Relaxed crystal structures

Sr2FeMoO6 (Fm-3m), relaxed in r2SCAN:
{"group": "Fm-3m", "cell": {"a": 7.892}, "sites": [["Sr", "8c", 0.25, 0.25, 0.25], ["Fe", "4a", 0, 0, 0], ["Mo", "4b", 0.5, 0.5, 0.5], ["O", "24e", 0.2549, 0, 0]]}

Ba2FeMoO6 (R-3m), relaxed in r2SCAN:
{"group": "R-3m", "cell": {"a": 5.789, "c": 28.299}, "sites": [["Ba", "6c", 0, 0, 0.1311], ["Ba", "6c", 0, 0, 0.2862], ["Fe", "3a", 0, 0, 0], ["Fe", "3b", 0, 0, 0.5], ["Mo", "6c", 0, 0, 0.4101], ["O", "18h", 0.4891, 0.5109, 0.1209], ["O", "18h", 0.4952, 0.5048, 0.2923]]}

Li2FeMoO6 (R3), relaxed in r2SCAN:
{"group": "R3", "cell": {"a": 4.991, "c": 26.681}, "sites": [["Li", "3a", 0, 0, 0.1415], ["Li", "3a", 0, 0, 0.3927], ["Li", "3a", 0, 0, 0.6433], ["Li", "3a", 0, 0, 0.8824], ["Fe", "3a", 0, 0, 1.0011], ["Fe", "3a", 0, 0, 0.4972], ["Mo", "3a", 0, 0, 0.2498], ["Mo", "3a", 0, 0, 0.747], ["O", "9b", 0.9545, 0.6497, 0.035], ["O", "9b", 0.668, 0.7052, 0.9475], ["O", "9b", 0.9478, 0.6697, 0.5307], ["O", "9b", 0.6755, 0.7245, 0.4519]]}

Fe4Mo2O13 (R-3), relaxed in r2SCAN:
{"group": "R-3", "cell": {"a": 4.923, "c": 35.24}, "sites": [["Fe", "6c", 0, 0, 0.3324], ["Fe", "6c", 0, 0, 0.0547], ["Mo", "6c", 0, 0, 0.4466], ["O", "3b", 0, 0, 0.5], ["O", "18f", 0.3491, -0.0008, 0.0294], ["O", "18f", 0.678, 0.9785, 0.0959]]}

Fe2Sc2Mo2O13 (P312), relaxed in r2SCAN:
{"group": "P312", "cell": {"a": 5.026, "c": 12.075}, "sites": [["Fe", "1c", "1/3", "2/3", 0], ["Fe", "1e", "2/3", "1/3", 0], ["Sc", "2g", 0, 0, 0.166], ["Mo", "2h", "1/3", "2/3", 0.3442], ["O", "1d", "1/3", "2/3", 0.5], ["O", "6l", 0.3672, 0.0192, 0.0851], ["O", "6l", 0.6715, 0.9703, 0.2936]]}

Fe4Mo2O13 (P312), relaxed in r2SCAN:
{"group": "P312", "cell": {"a": 4.927, "c": 11.744}, "sites": [["Fe", "1c", "1/3", "2/3", 0], ["Fe", "1e", "2/3", "1/3", 0], ["Fe", "2g", 0, 0, 0.1633], ["Mo", "2h", "1/3", "2/3", 0.3397], ["O", "1d", "1/3", "2/3", 0.5], ["O", "6l", 0.356, 0.0158, 0.0881], ["O", "6l", 0.6781, 0.9761, 0.287]]}

Fe2Al2Mo2O13 (P312), relaxed in r2SCAN:
{"group": "P312", "cell": {"a": 4.792, "c": 11.439}, "sites": [["Fe", "1c", "1/3", "2/3", 0], ["Fe", "1e", "2/3", "1/3", 0], ["Al", "2g", 0, 0, 0.1641], ["Mo", "2h", "1/3", "2/3", 0.3357], ["O", "1d", "1/3", "2/3", 0.5], ["O", "6l", 0.342, 0.0002, 0.0884], ["O", "6l", 0.6886, 0.9862, 0.2831]]}

Tl2Fe2Mo2O13 (P312), relaxed in r2SCAN:
{"group": "P312", "cell": {"a": 5.132, "c": 12.408}, "sites": [["Fe", "1c", "1/3", "2/3", 0], ["Fe", "1e", "2/3", "1/3", 0], ["Tl", "2g", 0, 0, 0.1659], ["Mo", "2h", "1/3", "2/3", 0.3485], ["O", "1d", "1/3", "2/3", 0.5], ["O", "6l", 0.3873, 0.0151, 0.0828], ["O", "6l", 0.6622, 0.9695, 0.2996]]}

Bi2Fe2Mo2O13 (P312), relaxed in r2SCAN:
{"group": "P312", "cell": {"a": 5.14, "c": 12.96}, "sites": [["Fe", "1c", "1/3", "2/3", 0], ["Fe", "1e", "2/3", "1/3", 0], ["Bi", "2g", 0, 0, 0.1686], ["Mo", "2h", "1/3", "2/3", 0.3548], ["O", "1d", "1/3", "2/3", 0.5], ["O", "6l", 0.3649, -0.0194, 0.0801], ["O", "6l", 0.6528, 0.9769, 0.3065]]}
